Relaxed structures: Hf3Ru on amorphous Al2O3

The learned potential PET-MAD made the oxide and the electrode by melting and quenching. DFT then relaxed the atoms toward forces of 0.1 eV/Å.

A periodic stack of oxide and electrode (Al58Hf45O87Ru15), relaxed in r2SCAN:
205
Lattice="10.5 0 0 0 10.5 0 0 0 27.8801" pbc="T T T"
O 8.824 2.304 0.345
O 0.869 6.585 0.262
Al 1.646 2.881 0.411
O 9.1 5.678 0.467
O 6.387 6.504 0.534
O 8.791 8.184 0.464
O 4.394 10.102 0.525
Al 8.362 9.991 0.568
O 3.377 2.436 0.697
Al 4.692 1.244 0.874
O 0.298 3.9 1.018
O 1.834 9.271 1.095
Al 5.129 5.443 1.218
O 1.092 1.324 1.415
Al 7.414 7.593 1.407
O 3.525 6.097 1.501
Al 0.036 5.528 1.646
O 6.88 9.216 1.611
O 8.434 0.455 2.129
Al 8.97 2.139 2.092
O 5.659 1.294 2.376
O 5.755 4.595 2.645
Al 2.123 9.378 2.795
O 7.759 3.206 2.88
O 1.187 6.152 2.927
Al 6.794 10.435 2.891
O 7.292 6.819 2.991
O 9.405 5.359 3.147
Al 1.075 1.148 3.167
Al 7.663 4.998 3.249
Al 2.946 6.335 3.154
O 10.232 2.311 3.331
O 0.514 9.917 3.441
O 2.797 0.404 3.456
Al 6.265 2.453 3.565
O 2.872 8.055 3.687
O 3.235 4.753 3.976
O 5.974 9.314 4.143
Al 5.025 4.799 4.283
Al 0.046 6.073 4.3
O 4.905 6.554 4.341
Al 6.316 7.567 4.271
O 7.054 1.077 4.438
O 5.236 3.139 4.907
Al 0.031 2.872 4.957
O 7.158 4.835 4.993
Al 0.211 9.27 5.042
O 1.395 1.762 5.067
O 10.273 7.596 5.061
Al 2.68 0.586 5.241
O 0.598 4.544 5.199
Al 2.354 4.793 5.489
Al 2.969 8.034 5.514
O 7.392 7.591 5.68
O 1.912 9.504 5.732
Al 5.475 10.022 5.733
O 9.036 2.546 5.82
O 9.315 10.143 5.779
Al 7.999 1.039 5.935
O 4.282 0.867 5.983
O 2.42 6.464 5.963
Al 7.774 3.736 6.243
O 4.525 8.557 6.284
Al 8.245 8.927 6.478
O 3.224 3.784 6.626
Al 4.745 2.601 6.717
O 6.976 10.17 6.696
O 6.798 2.391 6.979
Al 7.739 6.471 7.041
O 8.511 4.913 7.325
O 6.136 6.354 7.717
O 8.794 7.786 7.7
Al 4.882 7.647 7.833
Hf 2.905 4.722 8.526
Hf 6.86 2.059 9.25
Hf 9.395 4.27 9.187
Hf 10.275 7.837 9.17
Ru 9.692 1.689 9.412
Ru 4.47 3.128 9.665
Hf 5.73 5.514 9.678
Hf 3.036 7.867 9.829
Ru 1.33 9.811 9.965
Ru 0.94 5.614 10.173
Hf 3.849 0.53 10.271
Hf 5.971 8.804 10.475
Hf 1.477 2.763 10.806
Hf 9.232 10.2 10.959
Ru 7.877 4.883 11.198
Hf 3.195 5.5 11.61
Hf 8.791 2.506 11.696
Hf 8.343 7.44 11.693
Hf 5.696 3.508 12.033
Hf 0.931 8.137 11.985
Ru 5.532 6.722 12.137
Ru 1.26 0.554 12.209
Hf 6.339 0.55 12.412
Hf 10.412 5.16 12.545
Hf 3.922 8.877 12.623
Hf 3.469 1.603 13.343
Ru 2.395 4.159 13.688
Ru 7.113 8.759 13.784
Hf 0.406 2.412 13.902
Hf 7.624 5.737 13.936
Hf 9.147 10.481 14.135
Hf 4.772 5.106 14.37
Hf 9.99 7.593 14.44
Hf 7.753 2.867 14.464
Hf 1.653 9.85 14.607
Hf 2.355 6.729 14.685
Ru 4.193 9.971 15.042
Hf 5.408 7.664 15.548
Hf 6.639 0.171 15.708
Hf 5.159 2.702 15.792
Hf 9.985 4.814 15.896
Hf 2.349 3.675 16.211
Ru 0.847 1.386 16.311
Hf 8.074 8.003 16.523
Ru 0.828 7.146 16.828
Hf 7.063 4.995 16.881
Hf 3.381 0.898 17.032
Hf 8.867 1.974 17.058
Ru 3.864 6.052 17.135
Hf 0.013 9.626 17.212
Hf 3.078 8.448 17.519
Ru 5.569 9.492 17.828
Hf 5.979 1.516 18.599
Hf 4.611 4.019 18.633
Hf 9.412 6.58 18.637
Hf 0.953 2.148 18.743
Ru 9.936 4.069 18.744
Hf 1.776 5.423 18.659
Hf 6.084 7.186 18.814
Hf 7.953 9.849 18.927
Al 7.565 4.163 19.461
O 2.063 5.909 20.604
O 9.656 7.331 20.604
O 6.03 1.63 20.653
O 4.694 4.172 20.775
O 6.663 7.469 20.867
O 7.961 9.738 21.11
O 7.488 3.958 21.234
Al 0.59 6.583 21.402
Al 9.359 3.901 21.479
Al 3.465 5.217 21.494
Al 8.316 7.993 21.576
Al 6.681 0.346 21.7
Al 5.946 3.146 21.833
Al 5.448 7.902 22.118
O 4.017 6.817 22.177
O 10.472 5.176 22.294
O 5.312 9.726 22.312
O 1.28 7.617 22.643
O 7.082 1.542 22.939
O 4.544 2.06 22.929
O 2.727 4.368 22.862
O 9.447 2.995 22.958
O 8.967 7.618 23.21
Al 4.398 0.297 23.455
O 5.923 4.078 23.473
O 6.399 7.288 23.46
Al 1.031 4.6 23.629
Al 2.761 6.958 23.613
O 2.733 0.669 23.924
Al 3.057 2.707 23.891
Al 8.427 2.099 23.989
Al 5.8 5.702 24.129
Al 0.081 7.517 24.145
O 1.383 3.035 24.365
Al 5.695 2.393 24.484
O 1.327 6.146 24.519
O 3.202 8.53 24.452
O 4.191 6.211 24.701
Al 7.845 7.555 24.697
O 0.405 9.238 24.706
O 5.434 0.523 24.856
Al 2.059 9.849 24.883
O 9.651 1.203 24.966
O 7.962 9.353 25.085
O 7.267 2.411 25.321
O 4.145 2.973 25.312
O 6.97 6.065 25.451
Al 0.264 2.491 25.596
Al 9.541 10.048 25.587
O 9.476 7.24 25.674
Al 4.269 7.677 25.665
Al 6.46 10.014 25.891
O 9.942 3.91 26.051
O 5.668 8.509 26.081
O 2.206 9.997 26.613
O 1.159 1.826 26.915
Al 6.634 5.415 27.024
Al 4.078 3.331 27.091
O 3.298 7.472 27.116
O 7.339 0.327 27.2
Al 7.276 2.221 27.151
O 7.501 4.013 27.342
O 2.476 4.322 27.33
O 9.925 10.157 27.336
O 4.984 4.833 27.434
Al 9.795 7.038 27.408
O 5.532 2.19 27.504
Al 9.283 3.986 27.65
Al 2.507 6.012 27.81
Al 3.155 9.119 27.824
Al 1.037 0.236 27.857

A periodic stack of oxide and electrode (Al58Hf45O87Ru15), relaxed in r2SCAN:
205
Lattice="10.5 0 0 0 10.5 0 0 0 27.4902" pbc="T T T"
O 2.277 1.47 0.177
O 7.184 2.838 0.248
Al 8.391 1.599 0.561
Al 2.674 7.861 0.691
O 7.12 7.726 0.797
O 4.424 7.951 1.085
O 2.186 9.459 1.117
O 0.485 3.155 1.245
O 5.123 3.764 1.192
Al 0.374 9.526 1.201
Al 7.02 4.415 1.255
Al 1.461 4.672 1.425
Al 2.316 0.691 1.711
O 2.182 6.507 1.67
O 10.223 8.05 1.726
O 8.879 1.643 2.197
O 0.691 0.382 2.39
O 10.483 5.176 2.362
O 6.409 5.713 2.396
Al 9.708 3.48 2.493
Al 4.096 3.397 2.569
Al 7.286 7.234 2.566
O 3.549 1.633 2.692
O 7.995 3.98 2.695
O 2.651 4.355 2.826
Al 4.678 8.211 2.847
Al 10.361 6.82 2.923
Al 2.652 6.064 3.304
O 6.326 8.486 3.364
Al 9.901 1.02 3.482
O 8.719 6.907 3.564
O 3.695 9.466 3.618
O 4.137 6.801 3.837
Al 4.216 0.655 3.999
Al 6.759 4.447 3.961
O 10.116 2.742 4.093
O 5.006 3.791 4.055
O 1.281 6.839 4.103
O 5.916 0.523 4.351
O 9.458 10.318 4.595
O 7.438 3.045 5.117
O 6.71 5.903 5.061
Al 6.514 9.405 5.128
Al 8.433 6.64 5.348
Al 5.128 6.643 5.392
O 3.34 0.487 5.53
Al 9.155 3.406 5.478
Al 3.49 9.233 5.483
Al 6.514 1.635 5.699
O 7.771 8.308 5.683
O 5.068 8.424 5.742
Al 4.238 3.779 5.755
Al 1.211 7.14 5.848
O 9.203 5.113 5.857
Al 9.289 9.217 5.904
O 10.029 7.567 5.997
O 5.035 2.329 6.311
O 4.236 5.445 6.303
O 2.711 3.182 6.444
O 2.384 8.321 6.416
O 7.063 0.145 6.495
O 9.867 2.51 6.799
O 1.424 5.72 6.799
Al 3.508 1.439 7.104
Al 1.096 3.091 7.306
O 9.911 9.839 7.391
O 1.421 1.316 7.553
Al 10.081 1.023 7.905
Hf 10.223 5.896 8.117
Hf 2.891 5.207 8.266
Hf 3.189 8.51 8.623
Hf 6.884 10.387 8.64
Ru 4.418 0.33 9.226
Hf 8.614 3.446 9.197
Hf 10.237 8.842 9.275
Hf 6.446 6.007 9.47
Hf 1.828 1.444 9.639
Ru 0.812 4.142 9.564
Hf 5.575 2.683 9.86
Ru 7.831 8.504 10.238
Ru 4.022 6.394 10.33
Ru 2.046 9.622 10.594
Hf 9.332 0.861 10.77
Hf 1.425 6.58 10.758
Hf 8.961 6.239 11.044
Hf 5.292 8.624 11.007
Ru 6.749 0.721 11.241
Hf 3.013 3.759 11.382
Ru 7.779 3.495 11.489
Hf 4.07 0.856 11.818
Hf 10.367 3.654 12.036
Ru 10.383 8.894 12.199
Hf 6.237 6.087 12.53
Hf 1.29 1.047 12.679
Hf 7.883 9.002 12.828
Hf 2.536 8.664 12.889
Hf 5.667 3.087 13.049
Hf 3.172 5.795 13.635
Hf 8.643 1.477 13.654
Hf 0.16 6.693 13.758
Ru 5.958 0.318 13.929
Ru 3.277 3.223 14.095
Hf 8.14 4.36 14.261
Hf 5.26 8.415 14.502
Hf 3.526 0.661 14.753
Hf 10.436 9.586 14.756
Hf 0.785 3.101 14.915
Hf 7.955 7.09 15.466
Hf 5.411 5.202 15.559
Hf 2.602 8.31 15.833
Hf 7.628 10.076 15.912
Hf 6.26 2.263 16.027
Ru 9.988 4.98 16.091
Ru 2.164 5.369 16.069
Ru 9.365 2.069 16.324
Hf 1.477 0.845 16.909
Hf 3.33 3.157 16.926
Ru 5.924 7.583 16.961
Hf 0.12 7.18 17.082
Hf 4.732 10.132 17.222
Hf 7.848 4.707 17.378
Ru 9.893 9.751 17.531
Hf 3.552 6.234 17.876
Hf 0.287 3.505 18.131
Hf 8.065 1.387 18.365
Hf 7.955 8.284 18.438
Hf 1.885 9.106 18.693
Hf 5.517 3.43 18.829
Al 2.94 1.32 19.477
O 7.462 0.6 20.246
O 4.737 1.894 20.265
O 2.183 10.28 20.343
O 0.053 3.829 20.445
O 8.098 8.409 20.495
Al 9.17 2.704 20.729
O 5.159 4.327 20.815
O 2.386 2.33 20.929
O 10.002 1.098 21.026
Al 8.811 10.082 20.971
Al 5.933 0.812 21.111
O 5.029 9.886 21.216
Al 0.882 0.077 21.442
Al 3.939 3.139 21.375
Al 1.371 3.622 21.529
O 5.774 7.205 21.627
Al 7.596 7.266 21.67
O 10.318 9.207 21.81
O 2.74 4.673 21.927
Al 5.785 5.476 21.913
O 7.576 5.472 21.943
Al 4.887 8.604 22.271
O 8.618 2.904 22.548
O 6.317 1.654 22.631
O 8.245 10.263 22.685
O 1.504 0.326 23.114
O 4.156 2.999 23.168
O 0.891 3.143 23.2
Al 8.458 4.555 23.178
O 8.274 7.659 23.229
O 3.427 8.649 23.347
Al 9.452 9.054 23.407
Al 7.978 1.335 23.461
Al 3.535 4.612 23.489
O 5.105 5.468 23.601
O 5.804 8.865 23.8
Al 0.731 1.598 24.047
O 9.874 5.231 23.983
Al 1.962 9.355 23.981
Al 5.383 2.083 24.119
O 0.484 8.495 24.356
O 9.625 1.022 24.487
Al 0.778 4.342 24.496
Al 7.241 8.254 24.542
O 4.349 0.768 24.706
O 2.389 5.094 24.731
O 7.585 4.683 24.764
Al 4.394 9.467 24.76
O 6.888 1.337 24.991
O 8.547 9.247 25.12
Al 5.912 5.267 25.246
O 1.724 1.983 25.436
O 5.263 3.567 25.585
O 2.722 9.741 25.567
Al 9.076 4.984 25.806
O 6.874 7.032 25.814
O 10.469 3.889 26.013
Al 0.411 7.952 26.049
Al 9.266 0.089 26.091
Al 3.109 0.97 26.123
O 9.659 6.72 26.268
O 5.439 9.211 26.266
Al 6.24 0.333 26.353
Al 2.897 5.663 26.362
O 4.641 6.182 26.389
O 2.001 7.245 26.626
O 10.449 9.428 26.942
O 4.866 1.233 27.096
O 9.867 1.484 27.08
Al 0.851 2.559 27.06
O 7.751 0.163 27.239
Al 5.472 2.86 27.208
Al 8.173 6.956 27.153
Al 5.575 7.655 27.182
O 2.278 4.416 27.377
O 8.023 5.22 27.426

A periodic stack of oxide and electrode (Al58Hf45O87Ru15), relaxed in r2SCAN:
205
Lattice="10.5 0 0 0 10.5 0 0 0 27.8379" pbc="T T T"
O 8.422 8.249 0.098
O 6.247 0.005 0.336
O 0.715 0.899 0.4
O 5.819 7.399 0.476
O 8.4 1.963 0.62
Al 6.521 5.826 0.658
Al 6.779 8.827 0.724
Al 9.462 7.01 0.835
Al 2.336 1.222 1.185
Al 3.426 5.97 1.206
O 4.981 4.941 1.291
Al 9.937 1.629 1.407
Al 1.962 8.613 1.433
O 8.017 6.205 1.712
O 0.484 7.556 1.722
Al 7.227 0.892 1.796
O 3.089 2.639 1.908
O 6.012 2.128 2.143
Al 4.763 3.303 2.201
O 3.265 7.578 2.156
O 2.261 10.238 2.239
O 2.179 5.132 2.258
O 7.147 9.532 2.337
O 8.951 0.925 2.737
O 0.597 2.295 2.71
Al 1.036 6.285 2.978
O 10.03 5.434 3.25
Al 2.226 3.414 3.322
Al 8.309 5.857 3.404
O 4.106 3.938 3.745
Al 3.666 7.799 3.95
Al 2.261 0.141 3.984
Al 10.095 1.388 3.984
Al 7.069 8.914 3.986
O 7.96 4.276 4.202
O 5.534 7.981 4.177
O 1.663 7.309 4.271
O 8.12 7.396 4.27
O 2.768 1.77 4.382
O 0.592 0.046 4.653
O 1.307 4.261 4.738
Al 9.913 4.33 4.721
O 3.364 9.455 4.655
O 7.38 10.306 5.001
O 9.86 2.577 5.227
Al 4.298 4.813 5.219
O 3.879 6.487 5.175
O 5.7 2.253 5.499
Al 6.954 3.68 5.576
Al 3.919 2.099 5.696
O 5.938 5.157 5.769
Al 5.552 7.083 5.772
O 9.476 5.545 5.906
Al 8.665 7.081 6.018
Al 1.202 7.346 5.974
O 10.072 8.158 6.143
Al 6.862 0.966 6.176
O 3.416 3.73 6.322
Al 0.271 9.78 6.277
Al 1.729 4.336 6.501
Al 3.489 9.514 6.481
O 7.829 2.515 6.718
O 7.071 7.567 6.654
O 1.823 8.93 6.686
O 3.59 0.762 6.85
O 4.726 8.344 6.87
Al 9.749 2.299 7.072
O 1.53 6.021 7.089
O 10.059 0.513 7.235
O 0.817 3.214 7.461
O 6.355 10.459 7.528
Al 6.195 8.64 7.892
Hf 3.459 1.52 8.914
Hf 0.699 6.565 9.072
Hf 7.885 3.042 9.223
Hf 9.765 0.449 9.432
Hf 6.614 0.459 9.526
Hf 0.365 3.308 9.605
Ru 8.907 5.573 9.738
Ru 5.331 3.102 9.845
Hf 6.319 5.655 10.023
Hf 8.256 8.171 9.987
Hf 2.22 9.332 10.511
Ru 1.57 1.291 10.821
Hf 5.373 8.523 10.953
Ru 4.417 0.48 11.067
Hf 3.451 6.384 11.158
Ru 0.991 5.29 11.295
Hf 3.205 3.337 11.486
Ru 9.029 1.796 11.562
Hf 8.905 4.338 12.046
Hf 10.384 7.531 12.066
Hf 7.699 10.038 12.241
Hf 6.164 2.255 12.252
Ru 5.439 4.845 12.424
Hf 7.358 6.974 12.609
Hf 0.279 10.444 12.713
Hf 3.055 8.608 13.243
Hf 3.262 0.9 13.425
Hf 0.857 2.795 13.468
Hf 2.005 5.624 13.69
Ru 9.848 5.926 14.011
Hf 4.827 6.615 14.259
Hf 4.056 3.582 14.54
Ru 9.007 9.207 14.471
Hf 7.059 4.336 14.728
Hf 8.553 1.41 14.762
Hf 6.062 9.641 14.918
Ru 6.02 1.857 15.319
Hf 0.598 7.861 15.381
Hf 0.929 0.498 15.511
Hf 7.821 7.073 15.586
Hf 10.203 4.156 16.001
Ru 2.043 2.836 16.115
Hf 3.597 8.307 16.477
Hf 3.875 0.923 16.583
Ru 5.513 5.792 16.63
Hf 2.4 5.443 16.743
Hf 8.915 9.311 17.147
Ru 9.779 6.501 17.302
Ru 6 8.695 17.452
Hf 8.011 3.382 17.563
Hf 5.083 3.585 17.611
Hf 6.725 0.737 17.668
Ru 1.842 10.174 17.689
Hf 10.282 1.432 18.421
Hf 7.316 6.381 18.529
Hf 1.23 7.853 18.487
Hf 2.444 2.94 18.71
Hf 3.947 6.364 19.025
Hf 10.253 4.729 19.12
Hf 4.117 9.691 19.273
Al 8.373 10.025 20.043
O 10.006 0.236 20.217
Al 7.948 2.448 20.294
O 6.98 6.303 20.641
O 0.883 8.342 20.701
O 9.686 5.87 20.937
O 3.098 6.167 20.978
O 5.656 9.117 21.014
O 2.792 10.075 21.044
O 7.496 0.785 21.073
Al 2.732 8.012 21.107
Al 0.956 10.279 21.121
O 4.819 1.293 21.184
O 6.785 3.607 21.176
O 1.351 1.653 21.337
Al 8.071 4.923 21.292
O 8.397 8.559 21.291
O 9.256 3.286 21.373
Al 9.902 7.578 21.365
O 3.441 3.336 21.459
Al 6.721 7.81 21.484
Al 5.216 3.004 21.572
Al 3.079 1.335 21.663
Al 6.012 0.146 21.791
Al 0.297 2.863 22.103
Al 2.736 4.853 22.079
O 1.017 4.516 22.475
O 2.872 7.916 22.908
O 0.778 9.929 22.917
O 8.328 5.473 23.045
O 0.031 7.295 23.042
O 6.047 7.316 23.139
Al 10.174 5.569 23.238
O 3.022 1.145 23.435
O 5.358 2.815 23.351
O 5.612 0.003 23.483
O 3.756 5.313 23.522
Al 4.258 7.057 23.7
O 0.298 2.231 23.772
Al 1.311 8.344 23.841
Al 1.417 0.661 24.077
Al 7.17 6.264 24.187
Al 4.596 1.414 24.262
Al 4.825 4.131 24.431
O 10.377 4.987 24.92
O 6.002 5.256 24.921
Al 5.545 9.443 24.952
O 1.904 9.567 25.123
O 4.312 8.074 25.199
O 3.889 2.898 25.294
Al 0.164 3.153 25.324
O 1.639 7.064 25.258
O 8.361 6.751 25.446
O 7.056 9.066 25.579
O 4.742 0.324 25.71
O 1.292 1.406 25.797
Al 8.551 8.485 26.139
O 9.96 9.483 26.112
O 9.11 3.344 26.175
Al 2.754 8.109 26.186
Al 8.978 5.231 26.258
Al 2.634 2.484 26.394
O 1.535 3.885 26.415
Al 1.288 5.724 26.431
Al 0.91 10.249 26.653
O 6.161 2.451 26.803
Al 5.229 1.082 27.218
Al 7.697 3.025 27.222
O 7.546 4.834 27.411
O 10.201 5.987 27.38
O 2.703 6.406 27.452
O 3.424 1.432 27.612
O 2.079 9.091 27.577

A periodic stack of oxide and electrode (Al58Hf45O87Ru15), relaxed in r2SCAN:
205
Lattice="10.5 0 0 0 10.5 0 0 0 27.3825" pbc="T T T"
O 7.65 10.487 0.08
O 4.948 2.678 0.225
O 8.61 5.401 0.161
Al 4.669 4.539 0.423
O 5.46 6.164 0.359
Al 7.233 6.578 0.375
O 3.393 8.004 0.722
O 2.889 4.633 0.759
O 3.962 0.291 0.956
Al 1.82 7.046 0.954
Al 2.47 9.681 1.003
O 0.438 5.721 1.053
Al 0.084 1.573 1.226
Al 6.396 2.645 1.24
O 6.854 7.985 1.421
Al 4.993 7.585 1.531
O 1.112 8.588 1.54
O 0.972 2.961 1.652
Al 7.927 0.2 1.799
O 1.385 0.511 1.869
O 5.849 4.102 2.023
O 6.388 1.094 2.202
O 9.072 1.566 2.182
Al 1.621 4.576 2.193
Al 9.523 5.67 2.295
O 7.722 5.886 2.545
O 8.849 9.436 2.528
Al 4.787 0.296 2.581
O 2.272 6.314 2.576
O 4.869 9.055 2.615
Al 7.924 7.803 2.913
Al 0.024 8.802 2.904
Al 1.925 1.912 2.99
O 9.672 7.277 2.968
O 4.961 6.52 3.055
O 2.655 3.53 3.296
O 0.069 4.754 3.392
Al 6.224 5.244 3.465
O 3.445 0.996 3.57
Al 3.372 6.49 3.915
Al 9.21 1.898 3.965
O 0.52 1.857 4.236
Al 5.4 8.627 4.264
O 6.993 7.992 4.363
O 7.7 2.649 4.615
O 0.847 8.885 4.569
O 8.676 0.393 4.747
O 4.944 4.487 4.705
O 5.542 10.379 4.651
O 3.747 8.009 4.801
Al 3.293 3.93 4.869
Al 0.495 5.209 5.063
O 2.365 5.481 5.051
Al 6.9 1.045 5.189
O 7.215 5.188 5.207
Al 4.048 1.072 5.293
O 5.449 2.092 5.5
Al 2.443 8.894 5.569
Al 6.322 3.666 5.691
O 9.84 6.481 5.663
O 2.813 2.48 5.809
Al 0.995 2.356 5.926
Al 0.023 8.04 6.019
O 0.33 3.907 6.139
O 3.196 10.315 6.289
Al 9.159 0.269 6.444
Al 8.092 6.143 6.45
O 1.619 7.909 6.778
O 7.523 0.793 6.869
O 9.538 9.141 6.926
O 0.043 1.265 6.953
O 6.145 3.472 7.501
Hf 3.702 10.262 8.39
Hf 6.865 1.23 8.725
Hf 2.193 7.48 8.746
Hf 4.191 2.774 8.816
Al 9.547 4.745 8.819
Ru 7.941 6.637 8.922
Hf 9.214 8.822 9.032
Hf 0.167 1.687 9.079
Hf 6.68 4.495 9.185
Hf 5.322 7.404 9.645
Hf 1.534 4.524 10.025
Ru 6.884 9.628 10.146
Ru 4.21 5.034 10.203
Ru 0.247 6.908 10.238
Ru 2.483 1.42 10.351
Ru 8.731 2.783 10.538
Hf 1.346 9.704 10.722
Hf 4.512 9.998 11.228
Hf 6.118 2.329 11.373
Hf 8.896 0.36 11.525
Hf 9.057 5.13 11.684
Hf 7.665 7.848 11.733
Hf 2.962 7.064 11.753
Hf 0.449 2.51 12.214
Hf 3.368 3.336 12.172
Ru 1.162 5.185 12.538
Hf 5.76 5.224 12.468
Hf 0.121 7.799 12.986
Hf 2.553 0.521 13.223
Hf 6.505 10.493 13.432
Hf 5.143 7.887 13.728
Hf 8.274 2.667 13.795
Ru 7.725 5.41 14.114
Hf 3.073 5.593 14.467
Hf 10.261 0.205 14.649
Hf 5.134 2.825 14.599
Hf 10.231 5.182 14.715
Hf 8.052 7.998 14.842
Ru 4.291 0.188 15.051
Hf 1.855 2.802 15.081
Hf 2.482 8.616 15.077
Hf 7.497 0.579 16.089
Hf 5.845 5.843 16.06
Hf 5.376 8.876 16.512
Ru 1.768 0.803 16.714
Hf 9.587 2.787 16.652
Hf 0.188 7.9 16.729
Ru 0.885 4.884 16.929
Ru 6.817 3.525 16.95
Ru 3.759 4.075 17.02
Hf 4.531 1.528 17.349
Hf 3.153 6.571 17.38
Ru 8.211 8.447 17.42
Hf 8.611 5.696 17.603
Hf 10.046 0.17 18.022
Hf 2.753 9.502 18.176
Hf 1.778 2.938 18.496
Ru 5.973 10.136 18.663
Hf 7.39 1.826 18.763
Hf 5.417 4.415 18.962
Hf 6.187 7.636 19.201
O 9.144 5.957 19.509
Al 9.146 7.794 19.676
O 10.194 0.564 20.18
O 2.698 9.786 20.41
Al 0.877 9.81 20.516
Al 4.441 10.415 20.503
O 7.641 1.995 20.847
O 2.149 2.985 20.838
O 5.027 3.195 20.752
O 7.679 7.745 20.781
O 0.036 8.248 20.821
O 7.26 4.585 20.853
Al 9.128 4.899 20.893
Al 9.334 1.716 21.163
O 9.994 3.334 21.153
O 0.471 5.636 21.288
O 5.446 6.907 21.56
Al 6.511 3.117 21.768
Al 3.619 3.439 21.754
Al 1.093 4.088 21.755
Al 1.003 7.175 21.828
O 2.704 7.686 22.025
O 3.024 5.04 22.12
Al 6.68 8.222 22.14
Al 6.947 5.73 22.301
O 4.053 0.164 22.402
O 1.149 10.099 22.353
O 8.723 5.551 22.508
Al 3.95 6.474 22.488
Al 2.778 9.418 22.516
O 6.678 9.772 22.73
O 9.193 0.895 22.783
O 6.025 4.4 23.009
O 6.351 1.847 23.177
Al 7.533 0.559 23.386
O 3.937 2.904 23.445
O 0.511 4.201 23.469
O 7.012 7.139 23.505
Al 0.128 0.266 23.585
Al 4.694 1.336 23.622
O 0.502 7.171 23.597
Al 9.992 5.696 23.652
O 4.579 6.292 24.178
O 2.762 8.854 24.291
O 0.789 1.628 24.515
Al 4.953 4.506 24.48
Al 0.052 3.219 24.84
Al 6.161 6.92 25.05
Al 1.16 8.165 24.978
O 0.277 9.72 25.001
O 7.764 0.198 25.11
O 9.353 5.41 25.24
O 4.407 0.682 25.314
O 8.867 2.839 25.253
O 6.505 5.05 25.514
Al 3.829 9.461 25.548
O 5.418 8.71 25.658
O 3.951 4.253 25.933
Al 1.124 0.658 26.015
Al 8.029 4.275 26.084
O 0.787 4.139 26.197
O 7.473 7.587 26.242
Al 7.085 9.341 26.179
Al 8.396 1.397 26.378
O 1.051 7.09 26.419
O 2.337 1.987 26.646
O 2.343 9.915 26.579
Al 2.417 3.764 26.662
Al 10.383 5.673 26.705
O 10.147 1.107 26.98
Al 3.966 1.403 26.95
O 7.603 2.777 27.31
